Relaxed point defects in Na2Sn3O7 (Pnma)

Each is one defect in a periodic cell, named by the atoms that it adds and removes. Nearby atoms may have rearranged, and its site needn't be the most stable one. Unless it was free, the lattice is the bulk crystal's, which may come from another functional.

One O vacancy (Na24O83Sn36, charge +2), loosely relaxed in r2SCAN:
143
Lattice="0 9.3697 0 0 0 11.8866 16.4666 0 0" pbc="T T T"
O 7.358 0.779 0.649
O 15.01 0.78 0.58
O 7.359 3.903 0.646
O 15.021 3.913 0.603
O 7.359 7.024 0.646
O 15.022 7.015 0.603
Na 5.229 2.33 0.785
Na 5.157 5.467 0.751
Na 5.228 8.602 0.784
O 12.408 2.35 1.179
O 12.419 5.465 1.197
O 12.408 8.578 1.18
Sn 8.593 2.343 1.344
Na 1.035 3.929 1.342
Sn 8.589 5.464 1.344
Na 1.035 7.002 1.342
Sn 8.594 8.585 1.344
Na 0.961 0.783 1.369
O 9.951 0.78 1.475
O 9.953 3.906 1.485
O 9.953 7.022 1.486
Sn 14.492 2.341 1.8
Sn 14.508 5.464 1.822
Sn 14.493 8.587 1.8
O 3.043 2.334 2.191
O 3.05 5.467 2.18
O 3.045 8.602 2.19
Sn 11.737 0.779 2.476
Sn 11.741 3.906 2.495
Sn 11.741 7.022 2.496
O 16.331 2.358 2.643
O 16.331 8.573 2.643
O 16.324 5.465 2.723
O 5.533 0.783 2.873
O 5.54 3.905 2.858
O 5.54 7.03 2.858
O 13.732 0.779 3.053
O 13.743 3.895 3.084
O 13.742 7.034 3.085
O 8.108 2.346 3.251
O 8.115 5.468 3.253
O 8.108 8.59 3.25
Sn 3.533 0.784 3.423
Sn 3.537 3.903 3.382
Sn 3.537 7.031 3.381
O 11.258 2.337 3.704
O 11.281 5.464 3.727
O 11.257 8.592 3.704
Sn 6.3 2.343 4.148
Sn 6.305 5.468 4.137
Sn 6.301 8.592 4.148
O 1.712 0.783 4.417
O 1.749 3.908 4.438
O 1.75 7.027 4.438
Sn 0.386 2.369 4.521
Sn 0.387 8.565 4.521
Na 9.311 0.784 4.594
Na 9.313 3.909 4.599
Sn 0.382 5.468 4.615
Na 9.312 7.029 4.6
O 4.184 2.356 4.726
O 4.191 5.468 4.716
O 4.185 8.58 4.724
O 15.559 0.781 5.129
Na 13.086 2.368 5.191
Na 13.264 5.462 5.194
Na 13.084 8.555 5.192
O 15.64 3.882 5.316
O 15.639 7.053 5.316
O 6.801 0.783 5.361
O 6.781 3.908 5.362
O 6.782 7.027 5.362
O 9.716 2.345 6.451
Na 3.434 3.923 6.488
O 9.714 5.466 6.451
Na 3.432 7.015 6.486
O 9.715 8.587 6.452
O 0.866 2.272 6.689
O 0.912 5.467 6.691
O 0.866 8.662 6.689
Na 3.022 0.784 6.772
O 12.344 0.78 7.128
Sn 15.984 0.783 7.09
O 12.347 3.891 7.127
O 12.347 7.042 7.126
Na 7.194 2.344 7.188
Na 7.176 5.465 7.206
Na 7.195 8.585 7.187
Sn 16.167 3.904 7.377
Sn 16.167 7.029 7.378
O 14.812 5.466 7.562
Sn 10.172 0.782 7.669
O 14.83 2.311 7.659
Sn 10.189 3.908 7.67
Sn 10.189 7.023 7.67
O 14.832 8.623 7.662
O 5.093 3.908 8.129
O 5.093 7.018 8.128
O 5.084 0.778 8.156
O 8.353 0.779 8.541
Sn 12.922 2.34 8.478
O 8.368 3.905 8.541
Sn 12.961 5.468 8.462
O 8.368 7.023 8.541
Sn 12.922 8.592 8.479
O 2.658 5.462 8.918
O 10.949 5.466 8.941
O 2.664 2.241 9.01
O 10.922 2.335 8.953
O 10.922 8.598 8.953
O 2.662 8.684 9.012
O 0.13 3.805 9.295
O 0.129 7.12 9.296
Sn 4.734 2.355 9.376
Sn 4.68 5.464 9.385
Sn 4.733 8.569 9.376
O 13.407 0.782 9.708
O 13.385 3.899 9.702
O 13.385 7.034 9.704
Sn 1.937 3.896 10.177
Sn 1.938 7.029 10.177
O 6.544 2.348 10.292
O 6.517 5.463 10.292
O 6.544 8.579 10.291
Sn 2.223 0.779 10.46
Sn 7.9 0.779 10.459
Sn 7.899 3.907 10.454
Sn 7.9 7.02 10.454
Na 15.394 5.463 10.642
Na 15.176 2.469 10.693
O 4.05 3.886 10.708
O 4.049 7.04 10.71
Na 15.18 8.458 10.696
O 4.221 0.778 10.84
Na 11.308 0.785 11.137
O 9.119 2.342 11.149
O 9.118 5.464 11.145
O 9.118 8.586 11.149
Na 11.351 3.914 11.151
Na 11.355 7.023 11.155
O 1.348 2.311 11.388
O 1.401 5.462 11.372
O 1.348 8.615 11.387

One O vacancy (Na24O83Sn36, charge +1, atomic moments summing to 0.7 μB), loosely relaxed in r2SCAN:
143
Lattice="0 9.3697 0 0 0 11.8866 16.4666 0 0" pbc="T T T"
O 15.017 0.781 0.579
O 15.028 3.903 0.583
O 15.028 7.029 0.583
O 7.363 0.781 0.676
O 7.362 3.904 0.676
O 7.363 7.027 0.676
Na 5.179 2.33 0.79
Na 5.133 5.468 0.752
Na 5.18 8.606 0.79
O 12.424 2.342 1.196
O 12.421 5.466 1.195
O 12.424 8.589 1.196
Na 1.052 3.917 1.333
Na 1.053 7.015 1.333
Na 1.017 0.782 1.37
Sn 8.6 2.343 1.364
Sn 8.596 5.466 1.365
Sn 8.6 8.588 1.364
O 9.963 0.781 1.504
O 9.962 3.906 1.503
O 9.962 7.026 1.502
Sn 14.522 2.342 1.804
Sn 14.523 5.466 1.788
Sn 14.522 8.589 1.804
O 3.08 2.332 2.183
O 3.085 5.467 2.173
O 3.08 8.6 2.182
Sn 11.76 0.78 2.506
Sn 11.758 3.904 2.507
Sn 11.758 7.027 2.508
O 16.346 2.344 2.671
O 16.344 5.466 2.664
O 16.346 8.588 2.671
O 5.549 0.782 2.887
O 5.552 3.905 2.874
O 5.552 7.028 2.874
O 13.766 0.78 3.073
O 13.763 3.906 3.064
O 13.762 7.025 3.065
O 8.122 2.345 3.273
O 8.125 5.466 3.275
O 8.122 8.588 3.273
Sn 3.544 0.781 3.43
Sn 3.543 3.902 3.393
Sn 3.543 7.032 3.393
O 11.296 2.341 3.731
O 11.294 5.465 3.732
O 11.295 8.589 3.732
Sn 6.306 2.343 4.162
Sn 6.307 5.466 4.155
Sn 6.306 8.589 4.162
O 1.74 0.781 4.412
O 1.743 3.908 4.397
O 1.743 7.023 4.398
Na 9.321 0.782 4.626
Sn 0.382 2.345 4.572
Na 9.325 3.908 4.632
Sn 0.379 5.466 4.566
Na 9.325 7.026 4.633
Sn 0.382 8.585 4.572
O 4.194 2.355 4.73
O 4.191 5.466 4.723
O 4.194 8.577 4.732
Na 13.275 2.337 5.203
Na 13.333 5.46 5.182
Na 13.275 8.581 5.203
O 15.641 0.78 5.292
O 15.617 3.905 5.252
O 15.617 7.024 5.253
O 6.809 0.781 5.373
O 6.798 3.907 5.374
O 6.798 7.025 5.374
O 9.682 2.342 6.486
Na 3.265 3.906 6.547
O 9.676 5.464 6.487
Na 3.269 7.026 6.548
O 9.681 8.586 6.486
O 0.92 2.365 6.649
O 0.921 8.566 6.65
O 0.886 5.465 6.658
Na 3.016 0.781 6.76
O 12.3 0.779 7.122
O 12.299 3.904 7.129
O 12.299 7.024 7.128
Na 7.187 2.339 7.204
Na 7.175 5.464 7.217
Na 7.188 8.588 7.203
Sn 16.125 3.904 7.325
Sn 16.125 7.025 7.325
Sn 16.14 0.78 7.359
O 14.758 2.353 7.48
O 14.77 5.465 7.512
O 14.758 8.576 7.479
Sn 10.175 0.779 7.694
Sn 10.176 3.904 7.696
Sn 10.177 7.025 7.697
O 5.089 3.908 8.13
O 5.089 7.024 8.133
O 5.099 0.782 8.159
Sn 12.94 2.341 8.439
Sn 12.939 8.587 8.439
Sn 12.941 5.465 8.453
O 8.35 0.779 8.571
O 8.352 3.9 8.573
O 8.352 7.027 8.573
O 2.659 2.276 8.941
O 2.646 5.466 8.878
O 2.659 8.656 8.942
O 10.938 2.332 8.973
O 10.932 5.464 8.973
O 10.938 8.597 8.974
O 0.094 3.814 9.251
O 0.093 7.115 9.251
Sn 4.712 2.356 9.378
Sn 4.666 5.464 9.378
Sn 4.713 8.579 9.378
O 13.46 0.779 9.66
O 13.382 3.897 9.688
O 13.383 7.033 9.689
Sn 1.903 3.902 10.132
Sn 1.903 7.029 10.132
Sn 2.116 0.782 10.318
O 6.515 2.346 10.328
O 6.493 5.466 10.322
O 6.516 8.584 10.329
Sn 7.884 0.781 10.483
Sn 7.877 3.907 10.482
Sn 7.878 7.023 10.483
Na 15.372 5.463 10.599
Na 15.202 2.446 10.676
O 4.017 3.893 10.696
O 4.018 7.038 10.694
Na 15.2 8.482 10.676
O 4.129 0.781 10.792
Na 11.356 0.788 11.136
Na 11.365 3.916 11.143
Na 11.372 7.028 11.147
O 9.106 2.344 11.167
O 9.101 5.465 11.166
O 9.106 8.588 11.167
O 1.33 2.315 11.338
O 1.376 5.465 11.335
O 1.331 8.617 11.337

One Sn vacancy (Na24O84Sn35, charge -4), loosely relaxed in r2SCAN:
143
Lattice="0 9.3697 0 0 0 11.8866 16.4666 0 0" pbc="T T T"
O 15.107 0.791 0.562
O 15.107 3.92 0.568
O 15.108 7.032 0.568
Na 5.443 2.283 0.713
Na 5.299 5.467 0.73
Na 5.444 8.648 0.712
O 7.33 3.94 0.769
O 7.329 7.004 0.768
O 7.355 0.786 0.879
O 12.507 2.391 1.193
O 12.51 5.476 1.245
O 12.507 8.56 1.192
Na 1.14 0.796 1.307
Sn 8.604 2.331 1.33
Na 1.13 3.914 1.298
Na 1.13 7.045 1.301
Sn 8.605 8.611 1.328
Sn 8.609 5.472 1.37
O 9.973 0.786 1.641
O 9.966 3.931 1.684
O 9.968 7.011 1.683
Sn 14.583 2.357 1.773
Sn 14.578 5.477 1.789
Sn 14.583 8.595 1.774
O 3.049 2.328 2.247
O 3.071 5.455 2.233
O 3.049 8.581 2.247
Sn 11.821 0.789 2.419
Sn 11.818 3.924 2.515
Sn 11.819 7.028 2.516
O 16.406 2.351 2.665
O 16.41 5.475 2.663
O 16.406 8.599 2.665
O 5.532 0.769 2.929
O 5.545 3.894 2.927
O 5.545 7.014 2.927
O 13.836 0.792 3.009
O 13.853 3.908 3.057
O 13.854 7.046 3.059
O 8.139 2.362 3.293
O 8.116 5.459 3.309
O 8.138 8.556 3.292
Sn 3.558 3.89 3.447
Sn 3.559 7.019 3.449
Sn 3.554 0.77 3.463
O 11.419 2.33 3.715
O 11.422 8.62 3.718
O 11.437 5.475 3.794
Sn 6.346 2.333 4.178
Sn 6.327 5.455 4.197
Sn 6.347 8.576 4.178
O 1.754 3.897 4.448
O 1.755 7.022 4.45
O 1.748 0.775 4.455
Na 9.418 0.769 4.534
Sn 0.384 2.337 4.581
Na 9.358 3.894 4.568
Sn 0.397 5.46 4.578
Na 9.358 7.011 4.568
Sn 0.385 8.581 4.582
O 4.194 2.339 4.775
O 4.188 5.455 4.772
O 4.194 8.573 4.774
Na 13.177 8.591 5.248
O 15.63 0.774 5.251
Na 13.164 2.335 5.252
O 15.635 3.908 5.256
Na 13.307 5.464 5.28
O 15.635 7.01 5.256
O 6.783 0.771 5.396
O 6.782 3.892 5.419
O 6.783 7.017 5.42
O 9.822 2.375 6.34
O 9.823 8.529 6.34
O 9.677 5.451 6.414
O 0.896 2.335 6.661
Na 3.206 3.907 6.694
O 0.898 5.459 6.662
Na 3.196 7.044 6.703
O 0.897 8.583 6.661
Na 3.162 0.791 6.753
O 12.333 0.769 7.059
O 12.364 3.911 7.082
O 12.363 6.997 7.079
Sn 16.111 0.774 7.345
Na 7.106 2.309 7.298
Sn 16.124 3.898 7.343
Na 7.157 5.449 7.28
Sn 16.124 7.018 7.343
Na 7.103 8.594 7.293
O 14.773 2.344 7.45
O 14.774 8.572 7.447
O 14.777 5.458 7.507
Sn 10.118 0.768 7.624
Sn 10.158 3.888 7.642
Sn 10.159 7.015 7.642
O 5.077 3.922 8.128
O 5.077 7.033 8.129
O 5.079 0.794 8.154
O 8.327 0.766 8.32
Sn 12.931 2.32 8.405
Sn 12.932 8.584 8.403
O 8.359 3.902 8.547
Sn 12.924 5.456 8.466
O 8.358 7.008 8.544
O 2.695 2.353 8.877
O 10.946 2.356 8.876
O 2.664 5.478 8.851
O 10.919 5.452 8.874
O 10.946 8.55 8.875
O 2.696 8.602 8.878
O 0.144 0.786 9.246
O 0.119 3.898 9.255
O 0.119 7.044 9.254
Sn 4.732 2.361 9.426
Sn 4.702 5.477 9.394
Sn 4.734 8.596 9.425
O 13.534 0.767 9.565
O 13.41 3.871 9.656
O 13.413 7.038 9.657
Sn 1.964 0.792 10.146
Sn 1.946 3.917 10.137
Sn 1.946 7.037 10.138
O 6.52 5.473 10.31
Na 7.989 0.79 10.438
O 6.432 2.467 10.416
O 6.435 8.477 10.413
Sn 7.893 3.855 10.492
Sn 7.896 7.089 10.489
Na 15.356 2.331 10.569
Na 15.389 5.476 10.597
Na 15.355 8.615 10.569
O 4.027 0.791 10.731
O 3.994 3.95 10.714
O 3.995 7.004 10.713
Na 11.336 3.265 11.099
Na 11.338 7.676 11.104
O 9.045 5.471 11.189
O 9.197 2.535 11.281
O 1.393 5.477 11.343
O 9.198 8.41 11.279
O 1.42 2.353 11.35
O 1.421 8.6 11.351

One Sn vacancy (Na24O84Sn35, charge -3, atomic moments summing to 0.8 μB), loosely relaxed in r2SCAN:
143
Lattice="0 9.3697 0 0 0 11.8866 16.4666 0 0" pbc="T T T"
O 15.099 0.788 0.565
O 15.097 3.917 0.57
O 15.098 7.03 0.57
Na 5.43 2.272 0.733
Na 5.264 5.46 0.739
Na 5.433 8.648 0.731
O 7.335 3.938 0.77
O 7.335 7 0.769
O 7.364 0.784 0.885
O 12.503 2.385 1.214
O 12.503 8.56 1.215
Na 1.141 0.791 1.302
Sn 8.613 2.325 1.338
Na 1.128 3.914 1.293
O 12.503 5.473 1.265
Na 1.128 7.04 1.294
Sn 8.613 8.613 1.337
Sn 8.615 5.469 1.379
O 9.981 0.785 1.663
O 9.97 3.925 1.684
O 9.971 7.013 1.682
Sn 14.581 2.354 1.777
Sn 14.574 5.474 1.792
Sn 14.582 8.592 1.778
O 3.06 2.328 2.239
O 3.08 5.455 2.228
O 3.061 8.582 2.24
Sn 11.825 0.788 2.45
Sn 11.819 3.917 2.535
Sn 11.819 7.028 2.537
O 16.407 2.349 2.661
O 16.41 5.473 2.658
O 16.407 8.596 2.662
O 5.538 0.77 2.923
O 5.55 3.897 2.922
O 5.55 7.012 2.922
O 13.842 0.789 3.029
O 13.855 3.905 3.07
O 13.855 7.043 3.071
O 8.141 2.367 3.298
O 8.12 5.46 3.315
O 8.142 8.553 3.296
Sn 3.561 3.888 3.443
Sn 3.561 7.022 3.443
Sn 3.557 0.771 3.458
O 11.425 2.331 3.751
O 11.426 5.472 3.81
O 11.426 8.615 3.751
Sn 6.343 2.335 4.166
Sn 6.326 5.455 4.196
Sn 6.345 8.576 4.164
O 1.759 3.9 4.447
O 1.76 7.021 4.448
O 1.755 0.775 4.455
Na 9.387 0.774 4.502
Sn 0.396 2.338 4.575
Na 9.351 3.899 4.564
Sn 0.399 5.461 4.571
Na 9.351 7.013 4.565
Sn 0.396 8.581 4.575
O 4.204 2.337 4.772
O 4.195 5.455 4.766
O 4.205 8.576 4.77
O 15.633 0.775 5.248
Na 13.303 2.342 5.195
Na 13.309 8.596 5.193
O 15.637 3.906 5.253
Na 13.333 5.468 5.259
O 15.636 7.014 5.253
O 6.789 0.77 5.398
O 6.784 3.89 5.42
O 6.785 7.021 5.418
O 9.736 2.352 6.379
O 9.632 5.456 6.439
O 9.742 8.56 6.376
O 0.897 2.339 6.658
Na 3.196 3.916 6.697
O 0.893 5.46 6.657
Na 3.188 7.049 6.7
O 0.897 8.581 6.658
Na 3.164 0.798 6.755
O 12.364 0.773 7.033
O 12.326 3.909 7.089
O 12.326 7.004 7.088
Na 6.991 2.334 7.238
Na 6.989 8.568 7.234
Sn 16.122 0.775 7.338
Sn 16.125 3.903 7.337
Na 7.14 5.453 7.291
Sn 16.125 7.016 7.336
O 14.77 2.347 7.433
O 14.771 8.573 7.431
Sn 10.269 0.771 7.548
O 14.757 5.46 7.497
Sn 10.155 3.899 7.649
Sn 10.158 7.014 7.647
O 5.089 3.915 8.13
O 5.088 7.039 8.128
O 5.115 0.792 8.162
O 8.378 0.766 8.335
Sn 12.952 2.334 8.404
Sn 12.954 8.578 8.403
Sn 12.912 5.457 8.467
O 8.351 3.797 8.554
O 8.354 7.123 8.553
O 10.937 2.324 8.849
O 2.664 5.477 8.84
O 10.939 8.589 8.849
O 2.696 2.351 8.87
O 10.897 5.456 8.883
O 2.696 8.602 8.869
O 0.137 0.788 9.24
O 0.111 3.9 9.249
O 0.113 7.043 9.247
Sn 4.724 2.36 9.435
Sn 4.697 5.478 9.386
Sn 4.724 8.592 9.434
O 13.527 0.771 9.554
O 13.389 3.875 9.659
O 13.392 7.039 9.658
Sn 1.959 0.791 10.14
Sn 1.942 3.917 10.129
Sn 1.943 7.036 10.13
O 6.532 5.47 10.277
O 6.438 2.452 10.41
O 6.439 8.487 10.408
Na 7.966 0.785 10.513
Sn 7.882 3.853 10.521
Sn 7.883 7.086 10.52
Na 15.38 2.332 10.589
Na 15.398 5.478 10.607
Na 15.384 8.616 10.587
O 4.023 0.79 10.727
O 3.996 3.953 10.706
O 3.997 6.999 10.708
Na 11.343 3.263 11.138
Na 11.342 7.669 11.14
O 9.045 5.469 11.182
O 1.415 2.354 11.34
O 9.199 2.526 11.276
O 1.39 5.476 11.332
O 9.2 8.411 11.276
O 1.416 8.598 11.341

One interstitial O atom (Na24O85Sn36, charge -2), loosely relaxed in r2SCAN:
145
Lattice="0 9.3697 0 0 0 11.8866 16.4666 0 0" pbc="T T T"
O 15.099 0.87 0.478
O 15.104 3.934 0.472
O 15.135 7.091 0.452
O 7.455 0.848 0.733
O 7.451 3.908 0.738
Na 4.983 5.419 0.709
O 7.337 7.069 0.726
Na 5.048 8.607 0.735
Na 5.662 2.351 1.029
O 12.463 5.523 1.125
O 12.469 8.656 1.138
Na 1.041 0.865 1.249
O 12.44 2.398 1.232
O 10.093 0.625 1.344
Na 1.05 3.96 1.252
O 10.092 4.147 1.333
Na 1.106 7.095 1.268
Sn 8.602 5.516 1.376
Sn 8.61 8.62 1.377
Sn 8.903 2.382 1.508
O 9.954 7.067 1.546
Sn 14.566 5.533 1.651
Sn 14.565 8.647 1.664
Sn 14.54 2.405 1.761
O 3.018 2.34 2.22
O 3.044 5.476 2.197
O 3.048 8.558 2.193
Sn 11.837 7.088 2.372
O 16.383 2.398 2.635
O 16.399 5.534 2.593
O 16.4 8.633 2.598
Sn 11.781 0.932 2.688
Sn 11.774 3.878 2.668
O 13.901 0.747 2.915
O 5.468 0.752 2.895
O 5.466 3.923 2.901
O 13.901 4.068 2.895
O 5.508 7.023 2.903
O 13.856 7.088 2.908
O 10.264 2.394 3.068
O 7.836 2.335 3.201
O 8.108 5.461 3.298
O 8.107 8.602 3.299
Sn 3.479 0.763 3.408
Sn 3.479 3.91 3.423
Sn 3.504 7.019 3.45
O 11.421 5.581 3.74
O 11.417 8.595 3.746
O 12.382 2.428 4.087
Sn 6.18 2.339 4.227
Sn 6.279 5.463 4.16
Sn 6.28 8.585 4.159
O 1.714 0.781 4.435
O 1.708 3.93 4.44
O 1.701 7.037 4.435
Sn 0.357 2.354 4.546
Sn 0.313 5.484 4.516
Sn 0.324 8.596 4.519
Na 9.185 0.85 4.638
Na 9.163 3.825 4.645
Na 9.402 7.021 4.573
O 4.122 2.335 4.767
O 4.148 5.463 4.755
O 4.145 8.587 4.753
Na 13.103 7.193 5.079
O 15.63 0.796 5.242
O 15.614 3.912 5.236
Na 13.341 4.042 5.204
O 15.56 7.044 5.219
Na 13.393 0.941 5.261
O 6.717 0.766 5.413
O 6.727 3.912 5.41
O 6.755 7.025 5.381
O 9.583 2.346 6.517
O 9.604 5.461 6.506
O 9.604 8.603 6.504
Na 3.22 0.828 6.635
O 0.859 2.362 6.648
O 0.824 5.49 6.628
O 0.832 8.582 6.631
Na 3.103 3.943 6.692
Na 3.021 7.077 6.7
O 12.21 0.775 7.195
O 12.212 3.921 7.195
Na 7.112 5.458 7.231
O 12.208 7.034 7.168
Na 7.112 8.593 7.229
Sn 16.102 0.789 7.319
Na 7.099 2.343 7.289
Sn 16.081 3.915 7.315
Sn 16.047 7.038 7.3
O 14.713 2.346 7.472
O 14.698 5.466 7.475
O 14.703 8.615 7.477
Sn 10.109 0.786 7.736
Sn 10.109 3.906 7.735
Sn 10.086 7.032 7.717
O 5.136 7.084 8.147
O 5.134 0.854 8.161
O 5.13 3.938 8.159
Sn 12.884 2.349 8.457
Sn 12.873 5.474 8.455
Sn 12.876 8.593 8.458
O 8.295 0.791 8.626
O 8.296 3.917 8.626
O 8.253 7.038 8.574
O 2.693 2.399 8.843
O 2.674 5.521 8.809
O 2.677 8.64 8.813
O 10.873 2.347 8.974
O 10.862 5.489 8.992
O 10.863 8.572 8.989
O 0.11 0.828 9.224
O 0.105 3.947 9.219
O 0.093 7.07 9.204
Sn 4.698 2.397 9.437
Sn 4.68 5.514 9.367
Sn 4.681 8.648 9.374
O 13.361 0.786 9.684
O 13.362 3.912 9.683
O 13.359 7.032 9.672
Sn 1.928 0.836 10.104
Sn 1.921 3.954 10.104
Sn 1.911 7.081 10.087
O 6.503 2.381 10.411
O 6.453 5.476 10.396
O 6.455 8.658 10.399
Na 15.362 5.512 10.535
Sn 7.78 7.066 10.498
Na 15.371 8.647 10.541
Sn 7.909 0.831 10.564
Na 15.379 2.395 10.583
Sn 7.903 3.931 10.565
O 4.013 0.813 10.69
O 4.011 3.981 10.691
O 4.017 7.077 10.681
Na 11.117 7.062 11.049
O 9.048 5.567 11.142
O 9.052 8.562 11.141
O 9.149 2.383 11.201
O 1.424 2.395 11.31
O 1.43 5.522 11.301
O 1.428 8.639 11.302
Na 11.634 0.795 11.375
Na 11.602 3.986 11.358

One interstitial O atom (Na24O85Sn36, charge -1, atomic moments summing to 0.9 μB), loosely relaxed in r2SCAN:
145
Lattice="0 9.3697 0 0 0 11.8866 16.4666 0 0" pbc="T T T"
O 15.076 0.846 0.475
O 15.083 3.928 0.464
O 15.094 7.078 0.453
O 7.416 0.845 0.734
O 7.414 3.902 0.738
Na 4.966 5.44 0.691
O 7.328 7.062 0.728
Na 5.015 8.6 0.714
Na 5.496 2.346 0.946
O 12.425 5.492 1.134
O 12.429 8.655 1.146
O 12.414 2.385 1.235
Na 1.074 0.839 1.253
Na 1.078 3.941 1.255
Na 1.11 7.076 1.267
O 10.033 0.696 1.405
O 10.031 4.054 1.411
Sn 8.577 5.505 1.386
Sn 8.583 8.616 1.386
Sn 8.799 2.374 1.464
O 9.941 7.059 1.553
Sn 14.558 2.391 1.73
Sn 14.567 5.516 1.657
Sn 14.562 8.634 1.671
O 3.06 2.351 2.204
O 3.066 5.484 2.196
O 3.068 8.581 2.192
Sn 11.812 7.07 2.397
Sn 11.786 0.863 2.6
O 16.383 2.384 2.621
Sn 11.786 3.913 2.587
O 16.389 5.518 2.589
O 16.386 8.624 2.594
O 5.504 0.78 2.903
O 13.87 0.763 2.919
O 5.502 3.922 2.906
O 13.88 4.026 2.897
O 5.525 7.038 2.914
O 13.83 7.071 2.901
O 7.956 2.356 3.245
O 10.426 2.362 3.286
O 8.112 5.476 3.306
O 8.112 8.613 3.306
Sn 3.505 0.781 3.413
Sn 3.504 3.917 3.422
Sn 3.517 7.035 3.444
O 11.42 5.545 3.745
O 11.421 8.595 3.75
O 12.342 2.441 4.091
Sn 6.225 2.353 4.206
Sn 6.283 5.476 4.174
Sn 6.285 8.6 4.174
O 1.72 0.79 4.411
O 1.714 3.933 4.413
O 1.708 7.042 4.414
Sn 0.364 2.361 4.535
Sn 0.326 5.488 4.511
Sn 0.338 8.602 4.514
Na 9.355 7.039 4.615
Na 9.206 0.833 4.676
Na 9.197 3.874 4.679
O 4.146 2.349 4.76
O 4.16 5.473 4.751
O 4.16 8.603 4.752
Na 13.151 7.217 5.104
O 15.631 0.801 5.225
O 15.614 3.915 5.22
Na 13.328 4.119 5.218
O 15.571 7.048 5.204
Na 13.387 0.912 5.273
O 6.752 0.79 5.405
O 6.755 3.917 5.404
O 6.775 7.038 5.39
O 9.604 2.357 6.535
O 9.617 5.473 6.521
O 9.615 8.61 6.522
O 0.861 2.363 6.633
O 0.83 5.493 6.616
O 0.838 8.589 6.619
Na 3.201 0.853 6.651
Na 3.12 3.965 6.685
Na 3.028 7.096 6.703
O 12.211 0.785 7.201
O 12.214 3.927 7.2
Na 7.117 5.475 7.241
O 12.211 7.041 7.175
Na 7.117 8.604 7.241
Sn 16.104 0.793 7.308
Na 7.106 2.356 7.283
Sn 16.087 3.919 7.303
Sn 16.054 7.042 7.291
O 14.714 2.35 7.458
O 14.698 5.47 7.454
O 14.702 8.618 7.454
Sn 10.103 7.041 7.733
Sn 10.117 0.795 7.753
Sn 10.118 3.918 7.752
O 5.144 7.075 8.147
O 5.142 0.84 8.159
O 5.138 3.935 8.157
Sn 12.898 2.357 8.46
Sn 12.887 5.483 8.459
Sn 12.889 8.599 8.46
O 8.299 0.797 8.63
O 8.3 3.926 8.631
O 8.274 7.045 8.596
O 2.689 2.388 8.834
O 2.674 5.512 8.807
O 2.677 8.63 8.811
O 10.888 2.357 9.002
O 10.877 5.495 9.014
O 10.876 8.587 9.012
O 0.11 0.816 9.213
O 0.104 3.942 9.207
O 0.093 7.064 9.195
Sn 4.69 2.388 9.42
Sn 4.678 5.508 9.365
Sn 4.68 8.637 9.37
O 13.371 0.792 9.686
O 13.374 3.92 9.684
O 13.373 7.04 9.676
Sn 1.926 0.825 10.1
Sn 1.919 3.945 10.096
Sn 1.909 7.07 10.084
O 6.489 2.376 10.41
O 6.455 5.478 10.398
O 6.458 8.643 10.399
Na 15.368 5.504 10.53
Sn 7.79 7.059 10.511
Na 15.374 8.635 10.535
Sn 7.878 0.822 10.555
Na 15.386 2.381 10.558
Sn 7.875 3.93 10.557
O 4.016 0.807 10.689
O 4.013 3.967 10.687
O 4.017 7.068 10.682
Na 11.14 7.049 11.037
O 9.125 2.376 11.201
O 9.053 5.541 11.173
O 9.053 8.576 11.171
Na 11.522 0.778 11.281
O 1.417 2.385 11.303
Na 11.509 3.961 11.269
O 1.424 5.51 11.299
O 1.424 8.628 11.3
